Relaxed structures from a DFT study of Cr on Al's site at the 1/2⟨110⟩ edge dislocation in Al (Fm-3m)

They can include metastable forms and reference structures, such as a clean host or a free molecule. Learned potentials proposed many of the starting structures, and made any amorphous part.

The defect in the dipole's cell (Al743Cr, net moment 0.8 μB), relaxed in PBEsol with the first 506 atoms held:
744
Lattice="44.2214 0 0 0.0733 27.8419 2.4589 0 0 9.8355" pbc="T T T"
Al 5.705 1.381 0.748
Al 17.616 1.38 0.744
Al 8.663 1.494 0.717
Al 11.652 1.538 0.703
Al 14.649 1.497 0.713
Al 29.39 0.795 0.841
Al 26.454 0.918 0.82
Al 23.516 1.069 0.798
Al 44.054 1.094 0.795
Al 2.763 1.239 0.775
Al 20.571 1.227 0.774
Al 29.549 7.71 0.784
Al 32.38 7.662 0.786
Al 35.214 7.672 0.785
Al 38.047 7.735 0.78
Al 26.724 7.805 0.781
Al 40.875 7.838 0.775
Al 23.913 7.932 0.781
Al 43.688 7.966 0.775
Al 2.254 8.104 0.787
Al 21.132 8.079 0.795
Al 18.395 8.247 0.841
Al 4.997 8.258 0.827
Al 7.69 8.405 0.917
Al 15.707 8.394 0.939
Al 10.361 8.413 1.019
Al 13.035 8.398 1.031
Al 7.086 3.719 1.524
Al 16.238 3.718 1.517
Al 10.112 3.793 1.476
Al 13.195 3.79 1.47
Al 33.798 3.027 1.644
Al 27.994 3.139 1.628
Al 30.898 3.052 1.641
Al 36.697 3.073 1.636
Al 39.597 3.172 1.621
Al 25.085 3.265 1.61
Al 42.499 3.298 1.605
Al 1.188 3.435 1.587
Al 22.164 3.411 1.589
Al 4.118 3.578 1.564
Al 19.221 3.568 1.561
Al 30.992 10.008 1.591
Al 28.193 10.083 1.593
Al 25.406 10.202 1.598
Al 0.751 10.38 1.605
Al 22.637 10.352 1.61
Al 3.505 10.539 1.625
Al 19.889 10.521 1.634
Al 25.61 17.272 1.602
Al 22.864 17.443 1.628
Al 20.097 17.596 1.641
Al 6.101 17.719 1.649
Al 17.312 17.719 1.646
Al 8.904 17.8 1.65
Al 11.71 17.828 1.65
Al 14.514 17.8 1.649
Al 6.241 10.697 1.658
Al 17.155 10.689 1.668
Al 8.977 10.79 1.696
Al 11.7 10.8 1.716
Al 14.421 10.78 1.704
Al 11.655 6.036 2.095
Al 8.524 6.027 2.199
Al 14.783 6.018 2.173
Al 5.454 5.922 2.335
Al 17.883 5.912 2.322
Al 32.364 5.342 2.441
Al 29.497 5.393 2.436
Al 35.23 5.352 2.439
Al 38.097 5.42 2.431
Al 26.625 5.492 2.425
Al 40.967 5.527 2.42
Al 23.745 5.62 2.411
Al 43.842 5.652 2.407
Al 2.512 5.784 2.388
Al 20.845 5.761 2.386
Al 26.855 12.482 2.41
Al 24.095 12.63 2.425
Al 21.346 12.799 2.448
Al 24.37 19.717 2.442
Al 22.008 26.727 2.445
Al 4.394 26.88 2.424
Al 19.069 26.879 2.423
Al 7.321 27.003 2.404
Al 16.133 27.007 2.401
Al 4.802 12.976 2.467
Al 18.598 12.964 2.473
Al 7.563 13.094 2.491
Al 10.326 13.146 2.512
Al 13.083 13.143 2.515
Al 15.841 13.085 2.497
Al 21.592 19.866 2.459
Al 18.784 19.995 2.46
Al 7.463 20.091 2.46
Al 10.297 20.148 2.455
Al 13.13 20.15 2.454
Al 15.961 20.096 2.456
Al 27.911 26.417 2.5
Al 24.955 26.569 2.469
Al 22.045 1.147 3.245
Al 1.297 1.166 3.244
Al 4.233 1.311 3.221
Al 19.095 1.305 3.219
Al 7.181 1.444 3.191
Al 16.135 1.446 3.186
Al 10.153 1.526 3.166
Al 13.155 1.528 3.164
Al 30.964 7.679 3.245
Al 33.797 7.66 3.245
Al 36.631 7.697 3.241
Al 28.135 7.753 3.241
Al 39.463 7.782 3.236
Al 25.316 7.866 3.239
Al 42.284 7.9 3.233
Al 0.865 8.034 3.237
Al 22.517 8.003 3.244
Al 25.527 14.91 3.235
Al 30.859 0.752 3.307
Al 27.922 0.852 3.29
Al 24.986 0.992 3.268
Al 3.632 8.179 3.261
Al 19.757 8.16 3.271
Al 6.349 8.34 3.325
Al 17.047 8.333 3.343
Al 22.78 15.08 3.26
Al 20.027 15.244 3.281
Al 6.145 15.385 3.292
Al 17.263 15.379 3.293
Al 8.927 15.467 3.3
Al 11.709 15.494 3.305
Al 14.488 15.464 3.302
Al 26.151 21.96 3.344
Al 23.22 22.108 3.301
Al 20.329 22.245 3.282
Al 5.983 22.359 3.272
Al 8.851 22.444 3.263
Al 14.583 22.448 3.261
Al 17.453 22.364 3.269
Al 11.717 22.477 3.258
Al 9.027 8.428 3.433
Al 11.697 8.394 3.499
Al 14.37 8.41 3.452
Al 11.652 3.796 3.923
Al 2.65 3.506 4.036
Al 20.697 3.488 4.035
Al 17.735 3.647 4
Al 5.596 3.651 4.005
Al 8.59 3.769 3.958
Al 14.726 3.768 3.95
Al 32.348 3.03 4.102
Al 35.247 3.042 4.1
Al 29.447 3.089 4.094
Al 38.147 3.118 4.088
Al 26.541 3.199 4.078
Al 41.047 3.233 4.072
Al 23.627 3.337 4.059
Al 43.952 3.366 4.055
Al 29.592 10.04 4.051
Al 26.798 10.138 4.054
Al 24.019 10.274 4.062
Al 21.261 10.434 4.079
Al 2.13 10.458 4.072
Al 4.874 10.62 4.099
Al 18.521 10.609 4.109
Al 15.787 10.747 4.146
Al 7.609 10.757 4.136
Al 24.239 17.359 4.075
Al 21.483 17.522 4.095
Al 18.706 17.662 4.103
Al 7.502 17.765 4.108
Al 10.307 17.821 4.109
Al 13.113 17.821 4.108
Al 15.914 17.766 4.107
Al 24.828 24.307 4.126
Al 21.895 24.46 4.102
Al 4.472 24.598 4.084
Al 18.979 24.6 4.082
Al 7.372 24.71 4.068
Al 16.072 24.715 4.065
Al 10.271 24.779 4.057
Al 13.17 24.782 4.056
Al 10.341 10.801 4.169
Al 13.059 10.794 4.173
Al 10.096 6.039 4.586
Al 13.213 6.032 4.57
Al 6.968 5.985 4.738
Al 16.353 5.978 4.715
Al 19.376 5.836 4.822
Al 3.973 5.853 4.828
Al 11.724 27.094 4.846
Al 33.797 5.339 4.899
Al 28.062 5.438 4.89
Al 30.931 5.361 4.898
Al 36.663 5.38 4.894
Al 39.532 5.47 4.885
Al 25.187 5.554 4.878
Al 42.403 5.588 4.873
Al 1.063 5.718 4.858
Al 22.299 5.689 4.859
Al 28.239 12.423 4.863
Al 25.473 12.552 4.875
Al 22.72 12.714 4.894
Al 3.424 12.899 4.914
Al 19.973 12.884 4.919
Al 6.181 13.042 4.938
Al 17.221 13.032 4.944
Al 25.742 19.634 4.881
Al 22.986 19.793 4.912
Al 20.191 19.933 4.919
Al 6.047 20.046 4.921
Al 17.374 20.05 4.917
Al 8.88 20.126 4.916
Al 14.546 20.129 4.914
Al 11.713 20.156 4.913
Al 26.432 26.49 4.943
Al 23.481 26.648 4.915
Al 2.931 26.811 4.892
Al 20.538 26.804 4.893
Al 5.857 26.946 4.872
Al 17.601 26.947 4.871
Al 8.787 27.05 4.854
Al 14.664 27.054 4.852
Al 8.945 13.128 4.961
Al 14.462 13.121 4.967
Al 11.705 13.151 4.976
Al 8.663 1.494 5.635
Al 11.652 1.538 5.621
Al 14.649 1.497 5.631
Al 26.454 0.919 5.738
Al 23.516 1.069 5.716
Al 44.054 1.094 5.713
Al 2.763 1.239 5.692
Al 20.571 1.227 5.692
Al 5.705 1.381 5.666
Al 17.616 1.38 5.662
Al 29.549 7.71 5.702
Al 32.38 7.662 5.704
Al 35.214 7.672 5.702
Al 38.047 7.735 5.698
Al 26.724 7.805 5.698
Al 40.875 7.838 5.693
Al 23.913 7.932 5.698
Al 43.688 7.966 5.693
Al 2.254 8.104 5.704
Al 21.132 8.079 5.712
Al 4.997 8.258 5.745
Al 26.903 14.833 5.681
Al 24.154 14.994 5.707
Al 21.405 15.164 5.73
Al 4.758 15.325 5.746
Al 18.647 15.317 5.747
Al 21.772 22.178 5.749
Al 4.548 22.304 5.736
Al 18.89 22.308 5.734
Al 7.418 22.407 5.726
Al 16.018 22.412 5.723
Al 10.284 22.468 5.719
Al 13.15 22.47 5.718
Al 29.39 0.795 5.759
Al 18.395 8.247 5.759
Al 7.69 8.405 5.835
Al 7.536 15.433 5.756
Al 15.876 15.428 5.757
Al 10.318 15.488 5.762
Al 13.099 15.486 5.763
Al 24.678 22.036 5.776
Al 10.361 8.413 5.937
Al 13.035 8.397 5.948
Al 15.707 8.394 5.856
Al 7.086 3.719 6.442
Al 16.238 3.718 6.435
Al 10.112 3.792 6.393
Al 13.195 3.789 6.388
Al 27.994 3.139 6.546
Al 39.597 3.172 6.539
Al 25.085 3.265 6.528
Al 42.499 3.298 6.522
Al 1.188 3.435 6.505
Al 22.164 3.411 6.507
Al 4.118 3.578 6.481
Al 19.221 3.568 6.479
Al 30.992 10.008 6.509
Al 28.193 10.083 6.511
Al 25.406 10.202 6.516
Al 0.751 10.38 6.522
Al 22.637 10.352 6.528
Al 3.505 10.539 6.543
Al 25.61 17.272 6.52
Al 22.864 17.443 6.545
Al 20.435 24.532 6.55
Al 5.922 24.658 6.534
Al 17.525 24.662 6.532
Al 8.822 24.752 6.52
Al 11.72 24.79 6.514
Al 14.621 24.756 6.518
Al 33.798 3.027 6.561
Al 30.898 3.052 6.558
Al 36.697 3.073 6.554
Al 19.889 10.521 6.552
Al 6.241 10.697 6.576
Al 17.155 10.689 6.586
Al 8.977 10.79 6.614
Al 11.7 10.8 6.634
Al 14.421 10.78 6.622
Al 20.097 17.596 6.559
Al 6.101 17.719 6.567
Al 17.312 17.719 6.564
Al 8.904 17.8 6.567
Al 11.71 17.828 6.567
Al 14.514 17.8 6.566
Al 26.307 24.227 6.601
Al 23.359 24.385 6.572
Al 11.655 6.036 7.013
Al 8.525 6.027 7.116
Al 14.782 6.018 7.09
Al 17.883 5.912 7.24
Al 38.097 5.42 7.349
Al 26.625 5.492 7.343
Al 40.967 5.527 7.338
Al 23.745 5.62 7.328
Al 43.842 5.652 7.325
Al 2.512 5.784 7.306
Al 20.845 5.761 7.304
Al 5.454 5.922 7.253
Al 26.855 12.481 7.327
Al 24.095 12.63 7.343
Al 4.394 26.88 7.342
Al 19.069 26.879 7.341
Al 7.321 27.003 7.321
Al 16.133 27.007 7.319
Al 10.255 27.081 7.307
Al 13.195 27.084 7.307
Al 32.364 5.342 7.358
Al 29.497 5.393 7.354
Al 35.23 5.352 7.356
Al 21.346 12.799 7.365
Al 4.802 12.976 7.385
Al 18.598 12.964 7.391
Al 7.563 13.094 7.408
Al 10.326 13.146 7.43
Al 13.083 13.143 7.433
Al 15.841 13.085 7.415
Al 24.37 19.717 7.36
Al 21.592 19.866 7.376
Al 18.784 19.995 7.377
Al 7.463 20.091 7.377
Al 10.297 20.148 7.373
Al 13.13 20.15 7.372
Al 15.961 20.096 7.374
Al 27.911 26.417 7.418
Al 24.955 26.569 7.387
Al 22.008 26.727 7.363
Al 4.233 1.311 8.139
Al 19.095 1.305 8.136
Al 7.181 1.444 8.108
Al 16.135 1.446 8.104
Al 10.153 1.526 8.083
Al 13.154 1.528 8.081
Al 30.859 0.752 8.224
Al 27.922 0.852 8.207
Al 24.986 0.992 8.185
Al 22.045 1.147 8.163
Al 1.297 1.166 8.161
Al 30.964 7.68 8.162
Al 33.797 7.66 8.162
Al 36.631 7.697 8.159
Al 28.135 7.753 8.158
Al 39.463 7.782 8.153
Al 25.316 7.866 8.156
Al 42.284 7.9 8.15
Al 0.865 8.034 8.155
Al 22.518 8.003 8.161
Al 3.632 8.179 8.178
Al 19.757 8.159 8.188
Al 6.349 8.34 8.242
Al 25.527 14.91 8.153
Al 22.78 15.08 8.178
Al 20.027 15.244 8.198
Al 6.145 15.385 8.21
Al 17.263 15.379 8.211
Al 8.927 15.467 8.218
Al 11.709 15.494 8.223
Al 14.488 15.464 8.22
Al 23.22 22.108 8.219
Al 20.329 22.245 8.2
Al 5.983 22.359 8.19
Al 8.851 22.444 8.18
Al 14.583 22.448 8.178
Al 17.453 22.364 8.187
Al 11.717 22.477 8.176
Al 17.047 8.334 8.26
Al 26.151 21.96 8.262
Al 9.026 8.428 8.35
Al 11.697 8.394 8.416
Al 14.37 8.41 8.369
Al 11.652 3.796 8.841
Al 17.735 3.647 8.917
Al 5.597 3.651 8.922
Al 8.59 3.769 8.875
Al 14.726 3.768 8.867
Al 32.348 3.03 9.02
Al 35.247 3.042 9.017
Al 29.447 3.089 9.011
Al 38.147 3.118 9.005
Al 26.541 3.199 8.996
Al 41.047 3.233 8.989
Al 23.627 3.337 8.976
Al 43.952 3.366 8.972
Al 2.649 3.506 8.953
Al 20.697 3.488 8.953
Al 29.592 10.04 8.968
Al 26.798 10.138 8.971
Al 24.019 10.274 8.979
Al 21.261 10.434 8.996
Al 2.13 10.458 8.99
Al 4.874 10.62 9.017
Al 18.522 10.609 9.026
Al 24.239 17.359 8.993
Al 21.483 17.522 9.012
Al 18.706 17.662 9.021
Al 7.502 17.765 9.025
Al 10.307 17.821 9.026
Al 13.113 17.821 9.025
Al 15.914 17.766 9.024
Al 24.828 24.307 9.044
Al 21.895 24.46 9.019
Al 4.472 24.598 9.001
Al 18.979 24.6 8.999
Al 7.372 24.71 8.985
Al 16.072 24.715 8.983
Al 10.271 24.779 8.975
Al 13.17 24.782 8.974
Al 15.787 10.747 9.063
Al 7.609 10.757 9.053
Al 10.341 10.801 9.086
Al 13.059 10.794 9.09
Al 10.095 6.039 9.503
Al 13.213 6.032 9.488
Al 16.352 5.978 9.631
Al 19.376 5.836 9.739
Al 3.973 5.853 9.745
Al 6.968 5.985 9.654
Al 33.797 5.339 9.816
Al 28.062 5.438 9.807
Al 30.931 5.361 9.815
Al 36.663 5.38 9.811
Al 39.532 5.47 9.802
Al 25.187 5.554 9.795
Al 42.403 5.588 9.79
Al 1.063 5.718 9.775
Al 22.299 5.689 9.777
Al 28.239 12.423 9.78
Al 25.473 12.552 9.792
Al 22.72 12.714 9.812
Al 3.424 12.899 9.832
Al 19.973 12.884 9.837
Al 25.742 19.634 9.798
Al 22.986 19.793 9.829
Al 20.191 19.933 9.836
Al 6.047 20.046 9.838
Al 17.374 20.05 9.834
Al 8.88 20.126 9.833
Al 14.546 20.129 9.831
Al 11.713 20.156 9.83
Al 23.481 26.648 9.833
Al 2.931 26.811 9.81
Al 20.538 26.804 9.81
Al 5.857 26.946 9.79
Al 17.601 26.948 9.788
Al 8.787 27.05 9.771
Al 11.724 27.094 9.764
Al 14.664 27.054 9.77
Al 6.181 13.042 9.855
Al 17.221 13.032 9.861
Al 8.945 13.128 9.878
Al 14.462 13.122 9.884
Al 11.705 13.151 9.893
Al 26.432 26.49 9.86
Al 26.903 14.833 10.599
Al 24.154 14.994 10.624
Al 21.405 15.164 10.648
Al 7.418 22.407 10.643
Al 16.018 22.412 10.64
Al 10.284 22.468 10.636
Al 13.15 22.47 10.635
Al 4.758 15.325 10.664
Al 18.647 15.317 10.664
Al 7.536 15.433 10.673
Al 15.876 15.428 10.674
Al 10.318 15.488 10.68
Al 13.099 15.486 10.681
Al 24.677 22.036 10.693
Al 21.772 22.178 10.667
Al 4.548 22.304 10.654
Al 18.89 22.308 10.651
Al 17.525 24.662 11.449
Al 8.822 24.751 11.437
Al 11.72 24.79 11.431
Al 14.621 24.756 11.435
Al 26.307 24.227 11.519
Al 23.359 24.385 11.489
Al 20.435 24.532 11.468
Al 5.922 24.658 11.452
Al 10.255 27.081 12.225
Al 13.195 27.084 12.224
Al 35.274 0.733 0.848
Al 38.195 0.817 0.831
Al 41.119 0.944 0.811
Al 32.335 0.723 0.852
Al 31.095 17.036 1.54
Al 33.826 17.027 1.539
Al 33.799 9.992 1.59
Al 36.605 10.027 1.591
Al 39.402 10.113 1.593
Al 42.195 10.239 1.595
Al 28.349 17.112 1.57
Al 36.547 17.102 1.568
Al 39.234 17.218 1.587
Al 41.974 17.313 1.627
Al 0.519 17.463 1.638
Al 3.303 17.6 1.646
Al 32.505 19.419 2.211
Al 35.224 19.437 2.239
Cr 37.802 19.34 2.321
Al 29.807 19.411 2.296
Al 32.408 12.328 2.394
Al 35.192 12.338 2.398
Al 29.628 12.378 2.399
Al 37.968 12.43 2.402
Al 40.739 12.519 2.413
Al 43.509 12.658 2.425
Al 2.046 12.821 2.444
Al 27.111 19.547 2.393
Al 40.397 19.599 2.419
Al 1.466 26.739 2.442
Al 43.213 19.736 2.454
Al 1.804 19.869 2.464
Al 4.63 19.993 2.463
Al 30.88 26.311 2.529
Al 33.89 26.263 2.535
Al 36.863 26.294 2.52
Al 39.802 26.423 2.484
Al 42.755 26.593 2.462
Al 31.04 14.688 3.192
Al 33.793 14.662 3.187
Al 36.557 14.737 3.201
Al 28.282 14.771 3.211
Al 39.317 14.838 3.223
Al 42.084 14.929 3.248
Al 33.805 0.717 3.312
Al 36.737 0.77 3.301
Al 39.659 0.88 3.278
Al 42.585 1.018 3.26
Al 0.611 15.1 3.267
Al 3.372 15.257 3.282
Al 41.536 21.97 3.306
Al 0.226 22.112 3.291
Al 3.11 22.243 3.281
Al 38.496 21.692 3.385
Al 29.188 21.823 3.461
Al 32.302 21.782 3.601
Al 35.355 21.804 3.613
Al 32.395 9.991 4.048
Al 35.2 9.998 4.049
Al 38.005 10.062 4.048
Al 32.437 17.013 3.995
Al 35.14 17.014 4.003
Al 29.715 17.061 4.011
Al 26.978 17.188 4.046
Al 37.882 17.152 3.966
Al 40.803 10.168 4.052
Al 43.586 10.307 4.056
Al 40.651 17.192 4.067
Al 43.376 17.375 4.094
Al 1.912 17.535 4.1
Al 4.701 17.665 4.107
Al 39.899 24.131 4.125
Al 42.862 24.32 4.115
Al 1.565 24.465 4.098
Al 30.804 24.044 4.215
Al 33.848 24.037 4.25
Al 36.953 24.007 4.193
Al 27.792 24.15 4.164
Al 36.503 19.454 4.618
Al 31.141 19.403 4.702
Al 33.825 19.424 4.657
Al 39.131 19.447 4.784
Al 28.455 19.463 4.811
Al 31.015 12.344 4.856
Al 33.797 12.323 4.854
Al 36.58 12.357 4.853
Al 39.357 12.449 4.86
Al 42.128 12.582 4.879
Al 0.669 12.738 4.895
Al 41.837 19.642 4.894
Al 0.403 19.804 4.917
Al 3.217 19.933 4.923
Al 41.273 26.504 4.922
Al 44.22 26.665 4.908
Al 32.369 26.289 5.003
Al 35.382 26.281 4.993
Al 29.391 26.357 4.978
Al 38.338 26.367 4.959
Al 32.414 14.664 5.648
Al 41.123 0.949 5.728
Al 29.657 14.719 5.661
Al 35.174 14.668 5.651
Al 37.939 14.735 5.66
Al 40.704 14.854 5.697
Al 43.459 15.016 5.721
Al 1.993 15.18 5.734
Al 42.986 22.036 5.749
Al 1.669 22.179 5.743
Al 32.332 0.723 5.772
Al 35.271 0.733 5.768
Al 38.198 0.817 5.751
Al 27.646 21.885 5.847
Al 40.027 21.871 5.79
Al 30.752 21.789 6.004
Al 36.984 21.784 5.988
Al 33.843 21.778 6.098
Al 36.525 17.049 6.41
Al 33.798 9.988 6.508
Al 36.604 10.027 6.508
Al 39.405 10.113 6.51
Al 42.197 10.233 6.512
Al 31.082 17.03 6.46
Al 33.797 17.009 6.453
Al 28.346 17.112 6.488
Al 39.256 17.141 6.46
Al 41.997 17.297 6.545
Al 3.02 24.534 6.548
Al 0.526 17.458 6.557
Al 3.306 17.6 6.562
Al 29.296 24.082 6.647
Al 38.435 24.097 6.631
Al 41.391 24.243 6.566
Al 0.11 24.396 6.559
Al 32.335 24.024 6.711
Al 35.419 24.009 6.685
Al 32.477 19.417 7.131
Al 35.155 19.399 7.107
Al 29.798 19.411 7.219
Al 32.406 12.325 7.314
Al 35.189 12.331 7.315
Al 29.627 12.378 7.32
Al 37.97 12.4 7.318
Al 40.744 12.506 7.332
Al 43.509 12.66 7.345
Al 37.808 19.413 7.258
Al 27.106 19.546 7.311
Al 2.046 12.821 7.364
Al 40.488 19.577 7.36
Al 43.237 19.732 7.374
Al 1.813 19.868 7.381
Al 4.63 19.992 7.381
Al 36.863 26.314 7.443
Al 39.812 26.442 7.4
Al 42.753 26.592 7.369
Al 1.467 26.739 7.357
Al 30.881 26.309 7.455
Al 33.883 26.268 7.462
Al 31.039 14.691 8.111
Al 33.797 14.662 8.103
Al 36.558 14.69 8.109
Al 28.28 14.771 8.129
Al 39.324 14.78 8.137
Al 33.801 0.718 8.229
Al 36.735 0.768 8.221
Al 39.658 0.879 8.199
Al 42.589 1.021 8.181
Al 42.074 14.946 8.169
Al 0.608 15.106 8.187
Al 3.372 15.257 8.199
Al 41.563 21.987 8.214
Al 0.235 22.117 8.204
Al 3.113 22.243 8.2
Al 38.588 21.832 8.332
Al 29.18 21.825 8.375
Al 35.492 21.719 8.524
Al 32.329 21.769 8.535
Al 32.459 17.023 8.914
Al 35.177 17.005 8.912
Al 37.896 17.044 8.884
Al 29.722 17.062 8.933
Al 32.395 9.992 8.967
Al 35.202 10.005 8.968
Al 38.005 10.064 8.968
Al 40.801 10.173 8.971
Al 43.586 10.307 8.976
Al 26.98 17.186 8.963
Al 40.601 17.232 8.987
Al 43.351 17.392 9.015
Al 1.908 17.533 9.02
Al 4.699 17.664 9.025
Al 42.878 24.334 9.022
Al 1.572 24.47 9.014
Al 30.809 24.034 9.138
Al 36.947 24.021 9.123
Al 27.793 24.151 9.08
Al 39.937 24.184 9.053
Al 33.911 23.988 9.161
Al 31.149 19.402 9.63
Al 33.836 19.418 9.574
Al 36.503 19.302 9.708
Al 28.457 19.463 9.726
Al 31.019 12.348 9.775
Al 33.8 12.329 9.773
Al 36.582 12.367 9.777
Al 39.353 12.457 9.788
Al 42.125 12.59 9.798
Al 0.666 12.742 9.813
Al 41.833 19.68 9.829
Al 0.401 19.802 9.84
Al 3.216 19.932 9.841
Al 41.288 26.521 9.846
Al 44.225 26.669 9.824
Al 39.1 19.52 9.851
Al 32.386 26.27 9.917
Al 35.383 26.276 9.913
Al 29.392 26.355 9.894
Al 38.337 26.364 9.884
Al 29.662 14.724 10.577
Al 32.425 14.677 10.562
Al 35.181 14.679 10.572
Al 37.938 14.783 10.595
Al 40.694 14.873 10.618
Al 43.448 15.027 10.634
Al 1.989 15.182 10.651
Al 40.113 21.925 10.708
Al 43.019 22.06 10.669
Al 1.672 22.18 10.662
Al 27.647 21.885 10.765
Al 37.078 21.639 10.906
Al 30.747 21.79 10.917
Al 33.874 21.764 10.997
Al 38.431 24.039 11.537
Al 41.414 24.259 11.502
Al 0.111 24.401 11.48
Al 3.019 24.533 11.468
Al 32.341 24.017 11.612
Al 35.457 23.969 11.596
Al 29.288 24.085 11.567
